Relaxed crystal structures

Gd3Zn11 (Immm), relaxed in PBE:
{"group": "Immm", "cell": {"a": 4.421, "b": 8.881, "c": 13.054}, "sites": [["Gd", "2a", 0, 0, 0], ["Gd", "4i", 0, 0, 0.2935], ["Zn", "2d", 0.5, 0, 0.5], ["Zn", "4h", 0, 0.1813, 0.5], ["Zn", "8l", 0, 0.2831, 0.1399], ["Zn", "8l", 0, 0.3595, 0.3432]]}

La3Al11 (Immm), relaxed in PBE:
{"group": "Immm", "cell": {"a": 4.444, "b": 10.121, "c": 13.169}, "sites": [["La", "2a", 0, 0, 0], ["La", "4i", 0, 0, 0.3168], ["Al", "2d", 0.5, 0, 0.5], ["Al", "4h", 0, 0.2153, 0.5], ["Al", "8l", 0, 0.274, 0.1374], ["Al", "8l", 0, 0.3676, 0.3344]]}

Y3Al11 (Immm), relaxed in PBE:
{"group": "Immm", "cell": {"a": 4.36, "b": 9.884, "c": 12.701}, "sites": [["Y", "2a", 0, 0, 0], ["Y", "4i", 0, 0, 0.314], ["Al", "2d", 0.5, 0, 0.5], ["Al", "4h", 0, 0.205, 0.5], ["Al", "8l", 0, 0.2756, 0.1361], ["Al", "8l", 0, 0.3696, 0.3366]]}

Li3Y3Al8 (Immm), relaxed in PBE:
{"group": "Immm", "cell": {"a": 4.4, "b": 9.676, "c": 12.899}, "sites": [["Y", "2a", 0, 0, 0], ["Y", "4i", 0, 0, 0.2928], ["Li", "2d", 0.5, 0, 0.5], ["Li", "4h", 0, 0.1851, 0.5], ["Al", "8l", 0, 0.2835, 0.1377], ["Al", "8l", 0, 0.364, 0.3468]]}

Li6Sb (Immm), relaxed in PBE:
{"group": "Immm", "cell": {"a": 4.45, "b": 9.207, "c": 13.711}, "sites": [["Li", "2a", 0, 0, 0], ["Li", "4i", 0, 0, 0.3401], ["Li", "2d", 0.5, 0, 0.5], ["Sb", "4h", 0, 0.238, 0.5], ["Li", "8l", 0, 0.2663, 0.1142], ["Li", "8l", 0, 0.3542, 0.3118]]}

Li6Sb (Immm), relaxed in PBE:
{"group": "Immm", "cell": {"a": 4.561, "b": 7.833, "c": 15.092}, "sites": [["Li", "2a", 0, 0, 0], ["Sb", "4i", 0, 0, 0.2872], ["Li", "2d", 0.5, 0, 0.5], ["Li", "4h", 0, 0.2497, 0.5], ["Li", "8l", 0, 0.2902, 0.1378], ["Li", "8l", 0, 0.3462, 0.3104]]}

Li5Sb (P6/mmm), relaxed in PBE:
{"group": "P6/mmm", "cell": {"a": 4.591, "c": 5.771}, "sites": [["Sb", "1a", 0, 0, 0], ["Li", "1b", 0, 0, 0.5], ["Li", "4h", "1/3", "2/3", 0.2352]]}

Li6Y3Si5 (Immm), relaxed in PBE:
{"group": "Immm", "cell": {"a": 4.179, "b": 9.368, "c": 12.492}, "sites": [["Y", "2a", 0, 0, 0], ["Y", "4i", 0, 0, 0.2974], ["Si", "2d", 0.5, 0, 0.5], ["Li", "4h", 0, 0.194, 0.5], ["Li", "8l", 0, 0.2781, 0.1452], ["Si", "8l", 0, 0.3729, 0.3451]]}

Li4Y3Al3Si4 (Immm), relaxed in PBE:
{"group": "Immm", "cell": {"a": 4.172, "b": 9.701, "c": 12.432}, "sites": [["Y", "2a", 0, 0, 0], ["Y", "4i", 0, 0, 0.2999], ["Al", "2d", 0.5, 0, 0.5], ["Al", "4h", 0, 0.2114, 0.5], ["Li", "8l", 0, 0.2725, 0.1495], ["Si", "8l", 0, 0.3752, 0.3425]]}

Li4Y3Mg3Si4 (Immm), relaxed in PBE:
{"group": "Immm", "cell": {"a": 4.128, "b": 10.311, "c": 13.125}, "sites": [["Y", "2a", 0, 0, 0], ["Y", "4i", 0, 0, 0.2892], ["Mg", "2d", 0.5, 0, 0.5], ["Mg", "4h", 0, 0.2166, 0.5], ["Li", "8l", 0, 0.2653, 0.1637], ["Si", "8l", 0, 0.3831, 0.3438]]}

Li5Y2Al3Si4 (Immm), relaxed in PBE:
{"group": "Immm", "cell": {"a": 4.279, "b": 9.457, "c": 12.316}, "sites": [["Li", "2a", 0, 0, 0], ["Y", "4i", 0, 0, 0.2915], ["Al", "2d", 0.5, 0, 0.5], ["Al", "4h", 0, 0.1999, 0.5], ["Li", "8l", 0, 0.272, 0.146], ["Si", "8l", 0, 0.3723, 0.3441]]}

Li6Sc3Si5 (Immm), relaxed in PBE:
{"group": "Immm", "cell": {"a": 3.943, "b": 9.747, "c": 11.739}, "sites": [["Sc", "2a", 0, 0, 0], ["Sc", "4i", 0, 0, 0.2943], ["Si", "2d", 0.5, 0, 0.5], ["Li", "4h", 0, 0.1906, 0.5], ["Li", "8l", 0, 0.2769, 0.1492], ["Si", "8l", 0, 0.3798, 0.349]]}

Li5Y3Al2Si4 (Immm), relaxed in PBE:
{"group": "Immm", "cell": {"a": 4.205, "b": 9.898, "c": 12.34}, "sites": [["Y", "2a", 0, 0, 0], ["Y", "4i", 0, 0, 0.2982], ["Li", "2d", 0.5, 0, 0.5], ["Al", "4h", 0, 0.2166, 0.5], ["Li", "8l", 0, 0.2661, 0.1508], ["Si", "8l", 0, 0.3778, 0.3407]]}

Li2Y3Al9 (Immm), relaxed in PBE:
{"group": "Immm", "cell": {"a": 4.368, "b": 9.831, "c": 12.587}, "sites": [["Y", "2a", 0, 0, 0], ["Y", "4i", 0, 0, 0.3024], ["Al", "2d", 0.5, 0, 0.5], ["Li", "4h", 0, 0.1893, 0.5], ["Al", "8l", 0, 0.2803, 0.137], ["Al", "8l", 0, 0.3665, 0.3469]]}

Li4Y3Al7 (Immm), relaxed in PBE:
{"group": "Immm", "cell": {"a": 4.395, "b": 9.525, "c": 12.993}, "sites": [["Y", "2a", 0, 0, 0], ["Y", "4i", 0, 0, 0.3021], ["Al", "2d", 0.5, 0, 0.5], ["Al", "4h", 0, 0.1997, 0.5], ["Li", "8l", 0, 0.2831, 0.1363], ["Al", "8l", 0, 0.3635, 0.3382]]}

Li4Y3Mg2Si5 (Immm), relaxed in PBE:
{"group": "Immm", "cell": {"a": 4.118, "b": 9.982, "c": 12.693}, "sites": [["Y", "2a", 0, 0, 0], ["Y", "4i", 0, 0, 0.298], ["Si", "2d", 0.5, 0, 0.5], ["Mg", "4h", 0, 0.2009, 0.5], ["Li", "8l", 0, 0.2697, 0.1589], ["Si", "8l", 0, 0.3779, 0.3426]]}

Y3Mg2Al9 (Immm), relaxed in PBE:
{"group": "Immm", "cell": {"a": 4.335, "b": 10.031, "c": 13.102}, "sites": [["Y", "2a", 0, 0, 0], ["Y", "4i", 0, 0, 0.3062], ["Al", "2d", 0.5, 0, 0.5], ["Mg", "4h", 0, 0.1986, 0.5], ["Al", "8l", 0, 0.2781, 0.1437], ["Al", "8l", 0, 0.3716, 0.3394]]}

Li11Sn3 (Immm), relaxed in PBE:
{"group": "Immm", "cell": {"a": 4.579, "b": 7.727, "c": 14.012}, "sites": [["Sn", "2a", 0, 0, 0], ["Sn", "4i", 0, 0, 0.3228], ["Li", "2d", 0.5, 0, 0.5], ["Li", "4h", 0, 0.2443, 0.5], ["Li", "8l", 0, 0.2631, 0.1405], ["Li", "8l", 0, 0.352, 0.312]]}

Li5Ge2 (Immm), relaxed in PBE:
{"group": "Immm", "cell": {"a": 4.477, "b": 9.154, "c": 12.42}, "sites": [["Li", "2a", 0, 0, 0], ["Li", "4i", 0, 0, 0.3212], ["Li", "2d", 0.5, 0, 0.5], ["Li", "4h", 0, 0.2308, 0.5], ["Ge", "8l", 0, 0.2563, 0.1035], ["Li", "8l", 0, 0.3326, 0.2999]]}
